Relaxed surfaces of BaYIn2 (P4/mmm)

Miller indices refer to the conventional cell with roughly a = 4.0 Å, c = 8.2 Å. A slab's termination, or an adsorbate's site, needn't be the most stable one. Unless it was free, the lattice is the bulk crystal's, which may come from another functional.

A (102) slab (6 Ba, 12 In and 6 Y atoms), relaxed in r2SCAN+rVV10 with the first 8 atoms held:
24
Lattice="3.9567 0 0 0 11.2675 0 0 0 30.4101" pbc="T T F"
In 1.978 8.336 13.533
Ba 0 0.152 13.797
Y 0 5.786 13.797
In 1.978 3.236 14.06
In 1.978 5.557 16.35
Y 0 3.007 16.613
Ba 0 8.641 16.613
In 1.978 0.457 16.877
Y 0 11.067 8.001
In 1.978 2.307 8.089
Ba 0 5.593 8.118
In 1.978 8.615 8.553
In 1.978 0.015 10.534
Ba 0 3.027 11.067
In 1.978 6.15 11.143
Y 0 8.745 11.094
Y 0 0.048 19.316
In 1.978 2.642 19.267
Ba 0 5.765 19.343
In 1.978 8.778 19.876
In 1.978 0.177 21.857
Ba 0 3.199 22.293
In 1.978 6.486 22.321
Y 0 8.993 22.41

A (211) slab (14 Ba, 28 In and 14 Y atoms), relaxed in r2SCAN+rVV10:
56
Lattice="8.9437 0 0 -1.9419 16.2507 0 0 0 27.8956" pbc="T T F"
Y 5.528 1.111 8.443
Ba 4.885 10.815 8.481
Ba 1.736 2.824 8.705
In 3.696 14.27 8.745
In 0.503 6.705 8.9
In 1.107 15.673 9.367
In 6.685 7.815 9.479
Y 1.36 12.389 9.628
Y 7.279 4.704 9.679
In 1.816 9.28 9.919
Ba 3.603 6.223 10.111
Ba 6.867 14.405 10.061
In 7.792 1.679 10.345
In -1.011 10.563 10.421
In 4.846 2.999 10.89
In 3.89 12.8 11.567
Y 3.468 16.052 11.552
In 0.691 4.738 11.846
Y -0.225 7.816 11.901
Ba 1.773 1.26 12.319
Ba 5.048 9.369 12.266
In 0.995 14.029 12.298
In 6.33 5.845 12.484
Y 1.622 10.865 12.981
Y 7.185 2.838 13.312
In 2.444 7.39 13.357
In 5.804 15.808 13.512
Ba 6.967 12.455 13.683
Ba 3.536 4.214 14.213
In 4.699 0.862 14.384
In -0.885 9.279 14.539
Y 3.318 13.831 14.583
Y -0.063 5.805 14.915
In 4.173 10.824 15.411
In 0.564 2.641 15.598
Ba 5.455 7.3 15.629
Ba -0.214 15.409 15.576
Y 1.784 8.853 15.995
In 0.868 11.931 16.05
Y 7.035 0.617 16.344
In 6.613 3.87 16.328
In 5.657 13.67 17.005
In 2.57 6.106 17.474
In 2.71 14.99 17.55
Ba 3.636 2.264 17.835
Ba 6.899 10.446 17.784
In -0.257 7.39 17.977
Y 3.223 11.965 18.216
Y 0.199 4.28 18.267
In 3.817 8.855 18.417
In 0.452 0.996 18.529
In 1.056 9.964 18.995
In 6.807 2.399 19.151
Ba -0.177 13.845 19.191
Ba 5.617 5.854 19.415
Y 4.975 15.558 19.452

A (211) slab (20 Ba, 40 In and 20 Y atoms), relaxed in r2SCAN+rVV10:
80
Lattice="8.9437 0 0 -1.9419 16.2507 0 0 0 33.0795" pbc="T T F"
Y 5.631 1.029 8.407
Ba 1.767 2.845 8.533
Ba 4.877 10.847 8.496
In 0.446 6.685 8.664
In 3.772 14.244 8.857
Y 7.101 4.759 9.381
In 1.191 15.678 9.407
In 6.618 7.835 9.492
In 1.758 9.339 9.71
Y 1.357 12.415 9.714
In 7.88 1.818 10.268
Ba 3.453 6.271 10.26
Ba 6.91 14.47 10.26
In -1.023 10.549 10.533
In 4.803 2.988 10.703
In 0.439 4.496 11.611
In 3.894 12.779 11.644
Y 3.584 16.078 11.617
Y -0.077 7.675 11.672
Ba 1.871 1.222 12.307
In 6.353 5.843 12.324
Ba 5.035 9.335 12.312
In 1.093 14.036 12.432
Y 1.586 10.828 13
Y 7.021 2.838 13.18
In 2.26 7.6 13.71
In 5.896 15.998 13.72
Ba 7.003 12.447 13.759
Ba 3.413 4.246 13.878
In -0.779 8.992 14.386
In 4.836 0.911 14.522
Y -0.219 5.698 14.725
Y 3.507 13.954 14.661
In 0.438 2.579 15.385
In 4.025 10.88 15.388
Ba 5.334 7.248 15.599
Ba -0.126 15.435 15.674
In 1.106 12.183 15.978
In 6.501 3.791 16.174
Y 1.622 9.076 16.405
Y 7.13 0.64 16.674
In 2.251 5.925 16.906
In 5.704 13.784 17.101
Ba 6.937 10.532 17.405
Ba 3.418 2.469 17.48
In -0.629 7.137 17.694
In 2.785 15.087 17.691
Y 0.028 4.018 18.355
Y 3.303 12.013 18.418
In 3.917 8.805 18.558
In 0.588 0.724 18.693
Ba 5.34 5.471 19.201
Ba -0.193 13.519 19.32
In 6.492 2.116 19.37
In 0.914 9.969 19.36
Y 1.731 6.878 19.9
Y 5.224 15.139 20.08
In 5.717 11.931 20.647
Ba 3.717 0.381 20.767
In 2.399 3.873 20.756
Ba 6.881 8.494 20.773
Y -0.114 2.042 21.408
In 2.917 13.188 21.436
In 8.314 5.22 21.468
Y 3.227 9.889 21.463
In 3.949 6.728 22.377
In -1.11 15.418 22.547
Ba 5.3 3.446 22.819
In 0.872 7.898 22.811
Ba -0.099 11.497 22.819
In 6.994 0.378 23.369
Y 5.453 13.552 23.366
In 2.135 1.881 23.588
Y 1.651 4.957 23.698
In 5.619 10.289 23.673
In 3.038 11.723 24.223
In 8.306 3.032 24.415
Ba 6.985 6.872 24.546
Ba 1.933 15.12 24.583
Y 3.121 8.688 24.673

A (110) slab (6 Ba, 12 In and 6 Y atoms), relaxed in r2SCAN+rVV10 with the first 8 atoms held:
24
Lattice="5.5956 0 0 0 8.0209 0 0 0 29.7891" pbc="T T F"
Ba 2.798 0 13.496
In 0 2.38 13.496
Y 2.798 4.01 13.496
In 0 5.64 13.496
Ba 0 0 16.293
In 2.798 2.38 16.293
Y 0 4.01 16.293
In 2.798 5.64 16.293
Ba 2.798 0 7.51
In 0 2.462 7.926
In 0 5.559 7.926
Y 2.798 4.01 8.099
Ba 0 0 10.628
In 2.798 2.266 10.711
In 2.798 5.755 10.711
Y 0 4.01 10.774
Y 2.798 4.01 19.015
In 0 2.266 19.078
In 0 5.755 19.078
Ba 2.798 0 19.161
Y 0 4.01 21.69
In 2.798 2.462 21.863
In 2.798 5.559 21.863
Ba 0 0 22.279

A (001) slab (4 Ba, 8 In and 4 Y atoms), relaxed in r2SCAN+rVV10:
16
Lattice="5.5956 0 0 0 5.5956 0 0 0 31.8418" pbc="T T F"
Ba 0 0 8.176
In 2.798 0 10.241
In 0 2.798 10.241
Y 2.798 2.798 11.806
Y 0 0 11.918
In 2.798 0 13.522
In 0 2.798 13.522
Ba 2.798 2.798 15.863
Ba 0 0 15.978
In 2.798 0 18.32
In 0 2.798 18.32
Y 2.798 2.798 19.924
Y 0 0 20.035
In 2.798 0 21.601
In 0 2.798 21.601
Ba 2.798 2.798 23.666

A (112) slab (7 Ba, 14 In and 7 Y atoms), relaxed in r2SCAN+rVV10:
28
Lattice="5.5956 0 0 0 9.7799 0 0 0 31.4329" pbc="T T F"
In 0 0.391 8.031
Ba 0 6.72 8.626
Y 2.798 1.628 8.962
In 0 3.049 9.626
In 2.798 8.439 10.076
Y 0 0.12 11.168
Ba 2.798 4.97 11.164
In 2.798 1.421 12.16
In 0 6.962 12.422
Ba 0 3.42 13.442
Y 2.798 8.247 13.399
In 0 9.621 14.351
In 2.798 5.325 14.807
Ba 2.798 1.776 15.716
Y 0 6.666 15.716
In 2.798 8.007 16.625
In 0 3.711 17.082
Ba 0 0.131 17.99
Y 2.798 5.085 18.033
In 0 6.37 19.011
In 2.798 2.13 19.273
Y 0 3.432 20.265
Ba 2.798 8.362 20.269
In 2.798 4.893 21.357
In 0 0.503 21.807
Y 2.798 1.924 22.471
Ba 0 6.612 22.807
In 0 3.161 23.402

A (212) slab (7 Ba, 14 In and 7 Y atoms), relaxed in r2SCAN+rVV10 with the first 12 atoms held:
28
Lattice="8.8475 0 0 1.7695 8.7669 0 0 0 25.8164" pbc="T T F"
In 2.654 6.107 11.138
Ba 8.847 3.572 11.289
Y 5.308 7.955 11.289
In 6.193 1.036 11.441
In 7.963 6.821 12.757
Ba 5.308 4.286 12.908
Y 1.769 8.669 12.908
In 2.654 1.751 13.06
In 4.424 7.535 14.376
Y 5.308 0.617 14.527
Ba 1.769 5 14.527
In 7.963 2.465 14.679
Ba 7.466 2.132 7.718
In 9.785 4.874 8.153
Y 3.652 6.642 8.275
In 6.313 8.455 8.283
In 6.517 5.406 9.072
Ba 3.63 2.859 9.473
Y 8.945 7.421 9.707
In 0.986 0.422 9.782
In 9.631 8.149 16.035
Y 1.672 1.15 16.109
Ba 6.987 5.712 16.343
In 4.1 3.166 16.744
In 4.304 0.117 17.534
Y 6.965 1.93 17.541
In 0.832 3.697 17.664
Ba 3.151 6.44 18.099

A (321) slab (20 Ba, 40 In and 20 Y atoms), relaxed in r2SCAN+rVV10 with the first 30 atoms held:
80
Lattice="11.942 0 0 -2.9087 19.3422 0 0 0 26.6727" pbc="T T F"
In 5.611 7.674 11.484
In 4.157 17.346 11.484
Ba 5.244 4.026 11.705
Ba 3.789 13.697 11.705
In 4.876 0.378 11.926
In 3.422 10.049 11.926
Y 2.55 6.947 12.249
Y 1.096 16.618 12.249
In 1.679 3.845 12.572
In 0.224 13.517 12.572
Ba 1.311 0.197 12.793
Ba -0.143 9.868 12.793
In -0.511 6.22 13.014
In -1.965 15.891 13.014
Y 10.559 3.118 13.336
Y 9.105 12.789 13.336
In 9.688 0.016 13.659
In 8.233 9.688 13.659
Ba 7.866 6.039 13.88
Ba 6.411 15.71 13.88
In 7.498 2.391 14.101
In 6.044 12.062 14.101
Y 5.172 8.96 14.424
Y 3.718 18.631 14.424
In 4.301 5.859 14.746
In 2.846 15.53 14.746
Ba 3.933 2.21 14.967
Ba 2.479 11.881 14.967
In 2.111 8.233 15.188
In 0.657 17.904 15.188
Ba 4.82 15.178 8.23
Y 9.102 2.381 8.273
Ba 6.318 5.576 8.259
In 5.141 18.834 8.448
In 6.723 9.362 8.559
In 6.069 1.897 8.748
In 4.616 11.607 8.989
Y 3.768 8.582 9.121
Y 2.201 18.207 9.099
Ba 2.477 1.906 9.156
Ba 0.967 11.576 9.193
In 2.841 5.542 9.362
In 1.315 15.195 9.359
In 0.775 7.905 9.783
In -0.754 17.535 9.777
Y -0.137 4.899 10.094
In 9.318 11.472 10.151
Y -1.644 14.51 10.189
Ba 7.702 17.573 10.417
In 11.107 1.873 10.473
Ba 9.201 7.868 10.472
In 7.234 13.82 10.583
In 8.781 4.279 10.745
Y 7.973 1.102 11.283
Y 6.494 10.788 11.349
Y 1.229 5.119 15.324
Y -0.25 14.805 15.39
In -1.058 11.629 15.928
In 0.489 2.088 16.09
Ba 10.464 8.039 16.2
In 8.557 14.035 16.199
Ba 9.053 17.677 16.256
Y 9.366 1.398 16.483
In 10.346 4.435 16.522
Y 7.859 11.009 16.579
In 6.947 8.002 16.889
In 5.568 17.715 16.895
In 6.408 0.713 17.314
In 4.882 10.366 17.311
Ba 6.755 4.332 17.479
Ba 5.245 14.001 17.517
Y 3.954 7.325 17.552
Y 2.613 17.042 17.573
In 3.106 4.3 17.684
In 1.653 14.01 17.925
In 1 6.546 18.114
In -0.328 16.415 18.225
Ba 2.902 0.73 18.442
Ba 1.405 10.331 18.414
Y -1.379 13.526 18.4

A (205) slab (18 Ba, 36 In and 18 Y atoms), relaxed in r2SCAN+rVV10 with the first 26 atoms held:
72
Lattice="7.9134 0 0 0 25.4701 0 0 0 27.0142" pbc="T T F"
Ba 0 8.125 11.638
Ba 3.957 8.125 11.638
In 1.978 11.161 12.241
In 5.935 11.161 12.241
Y 0 13.724 12.261
Y 3.957 13.724 12.261
In 1.978 16.288 12.281
In 5.935 16.288 12.281
Ba 0 19.323 12.884
Ba 3.957 19.323 12.884
In 1.978 2.016 13.527
In 5.935 2.016 13.527
In 1.978 22.359 13.487
In 5.935 22.359 13.487
Y 0 24.923 13.507
Y 3.957 24.923 13.507
Ba 0 5.052 14.13
Ba 3.957 5.052 14.13
In 1.978 8.088 14.733
In 5.935 8.088 14.733
Y 0 10.651 14.753
Y 3.957 10.651 14.753
In 1.978 13.214 14.773
In 5.935 13.214 14.773
Ba 0 16.25 15.376
Ba 3.957 16.25 15.376
Ba 0 0.473 7.876
Y 0 5.046 8.193
Y 3.957 5.712 8.455
In 1.572 7.817 8.585
In 6.341 7.817 8.585
In 2.337 2.946 8.658
In 5.577 2.946 8.658
Ba 3.957 10.903 9.07
Ba 0 11.324 9.148
In 2.274 14.167 9.659
In 5.639 14.167 9.659
Y 0 16.374 9.685
Y 3.957 16.936 9.779
In 1.593 19.138 9.839
In 6.32 19.138 9.839
Ba 3.957 22.265 10.29
Ba 0 22.533 10.55
In 2.265 0.123 10.737
In 5.648 0.123 10.737
In 1.84 5.267 10.833
In 6.073 5.267 10.833
Y 0 2.529 11.026
Y 3.957 2.891 11.326
Y 0 21.484 15.689
Y 3.957 21.846 15.988
In 2.117 19.108 16.181
In 5.797 19.108 16.181
In 1.692 24.252 16.277
In 6.222 24.252 16.277
Ba 3.957 1.842 16.464
Ba 0 2.11 16.724
In 2.364 5.237 17.175
In 5.55 5.237 17.175
Y 0 7.439 17.235
Y 3.957 8.001 17.329
In 1.682 10.208 17.355
In 6.231 10.208 17.355
Ba 3.957 13.051 17.866
Ba 0 13.472 17.944
In 2.384 16.558 18.429
In 5.529 16.558 18.429
In 1.62 21.43 18.356
In 6.294 21.43 18.356
Y 0 18.663 18.56
Y 3.957 19.33 18.821
Ba 3.957 23.903 19.138

A (211) slab (7 Ba, 14 In and 7 Y atoms), relaxed in r2SCAN+rVV10 with the first 10 atoms held:
28
Lattice="8.8475 0 0 -3.539 8.2138 0 0 0 27.3828" pbc="T T F"
In 0.885 6.842 11.869
Ba 7.078 1.144 12.22
In 0.885 3.659 12.571
Y 3.539 5.441 13.084
In -2.654 7.223 13.597
Ba 3.539 1.525 13.948
In 6.193 4.04 14.299
Y 0 5.822 14.812
In 2.654 7.605 15.325
Ba 0 1.906 15.676
Y 5.573 4.645 8.224
Ba 5.602 0.378 8.493
In -0.623 6.119 8.657
In -0.828 3.032 9.177
Y 1.901 4.657 9.693
In 4.342 6.547 10.192
Ba 1.721 0.726 10.265
In 4.441 3.135 10.713
Y -1.84 5.096 11.486
In 2.699 4.392 16.09
Y 5.39 6.184 16.367
In -1.085 8.041 17.476
Ba 5.322 2.257 17.605
Y 1.671 6.537 18.15
In -1.142 5.017 18.156
In 4.433 8.196 18.539
In 4.347 5.202 19.164
Ba 1.422 2.716 19.394

A (312) slab (9 Ba, 18 In and 9 Y atoms), relaxed in r2SCAN+rVV10 with the first 14 atoms held:
36
Lattice="9.7799 0 0 3.3767 10.7496 0 0 0 26.3265" pbc="T T F"
In 1.952 5.532 11.26
In 12.805 10.54 11.483
Y 4.89 4.369 11.969
Ba 6.578 9.744 11.969
In 10.131 8.948 12.454
In 7.828 3.206 12.678
Ba 1.601 2.41 13.163
Y 3.289 7.785 13.163
In 5.154 1.614 13.649
In 6.227 6.622 13.872
Y 8.092 0.451 14.358
Ba 9.78 5.826 14.358
In 3.553 5.029 14.843
In 4.626 10.037 15.067
Ba 5.114 9.917 8.122
In 7.931 0.368 8.284
Y 3.721 4.767 8.768
In 6.477 3.306 8.961
In 8.62 9.636 9.063
Ba 9.988 2.864 9.545
In 3.72 1.778 9.625
Y 11.415 8.295 9.643
In 4.535 7.225 10.316
Ba 7.988 6.283 10.483
Y 6.51 0.968 10.998
Y 6.471 3.852 15.329
Ba 8.37 9.286 15.844
In 11.823 8.345 16.01
In 9.261 3.041 16.701
Y 4.943 7.275 16.684
Ba 2.993 1.955 16.782
In 7.738 5.933 17.263
In 6.505 1.514 17.365
Y 9.26 0.052 17.559
In 5.05 4.451 18.043
Ba 11.244 5.652 18.205

A (103) slab (14 Ba, 28 In and 14 Y atoms), relaxed in r2SCAN+rVV10 with the first 26 atoms held:
56
Lattice="7.9134 0 0 0 14.326 0 0 0 31.3071" pbc="T T F"
Ba 0 7.769 12.331
Ba 3.957 7.769 12.331
In 1.978 10.741 13.195
In 5.935 10.741 13.195
Y 0 13.293 13.438
Y 3.957 13.293 13.438
In 1.978 1.519 13.681
In 5.935 1.519 13.681
Ba 0 4.491 14.546
Ba 3.957 4.491 14.546
In 1.978 7.463 15.411
In 5.935 7.463 15.411
Y 0 10.015 15.654
Y 3.957 10.015 15.654
In 1.978 12.566 15.896
In 5.935 12.566 15.896
Ba 0 1.212 16.761
Ba 3.957 1.212 16.761
In 1.978 4.184 17.626
In 5.935 4.184 17.626
Y 0 6.736 17.869
Y 3.957 6.736 17.869
In 1.978 9.288 18.112
In 5.935 9.288 18.112
Ba 0 12.26 18.976
Ba 3.957 12.26 18.976
Ba 0 0.423 7.899
Y 0 4.994 8.641
In 2.327 2.835 8.895
In 5.587 2.835 8.895
Y 3.957 5.606 8.971
In 1.589 7.69 9.278
In 6.324 7.69 9.278
Ba 3.957 10.866 10.034
Ba 0 11.094 10.267
In 2.264 14.125 10.691
In 5.649 14.125 10.691
Y 0 2.191 11.217
In 1.843 4.929 11.294
In 6.07 4.929 11.294
Y 3.957 2.485 11.528
Y 0 3.218 19.779
In 2.114 0.774 20.013
In 5.8 0.774 20.013
Y 3.957 3.512 20.09
In 1.693 5.904 20.616
In 6.221 5.904 20.616
Ba 3.957 8.935 21.04
Ba 0 9.163 21.273
In 2.367 12.339 22.029
In 5.546 12.339 22.029
Y 0 0.097 22.337
In 1.63 2.868 22.412
In 6.284 2.868 22.412
Y 3.957 0.709 22.666
Ba 3.957 5.281 23.408

A (321) slab (10 Ba, 20 In and 10 Y atoms), relaxed in r2SCAN+rVV10 with the first 16 atoms held:
40
Lattice="9.7799 0 0 1.7759 11.8093 0 0 0 26.35" pbc="T T F"
Y 9.867 8.014 11.162
In 3.025 6.69 11.484
Ba 6.578 5.784 11.705
In 10.131 4.878 11.926
Y 3.289 3.555 12.249
In 6.227 2.232 12.572
Ba 9.78 1.326 12.793
In 3.553 0.42 13.014
Y 8.267 10.906 13.336
In 11.204 9.582 13.659
Ba 4.977 8.676 13.88
In 8.531 7.77 14.101
Y 1.688 6.447 14.424
In 4.626 5.124 14.746
Ba 8.179 4.218 14.967
In 1.952 3.312 15.188
Ba 5.25 6.987 8.228
Y 8.755 9.336 8.235
In 1.697 7.841 8.375
In 8.815 6.235 8.674
Ba 8.284 2.695 9.147
Y 1.903 4.853 9.134
In 4.776 3.558 9.407
In 2.111 1.837 9.819
Y 4.941 0.525 10.091
Ba 3.31 10.209 10.357
In 9.597 11.218 10.466
In 6.847 9.284 10.743
Y 4.886 1.964 15.323
In 7.769 0.776 16.147
Ba 3.371 11.503 16.182
Y 9.835 9.373 16.477
In 6.961 10.876 16.571
In 2.948 7.968 16.977
In 10.169 6.32 17.411
Ba 6.566 7.242 17.472
Y 3.235 4.868 17.595
In 6.088 3.546 17.734
In 3.525 1.818 18.149
Ba 9.608 2.871 18.458
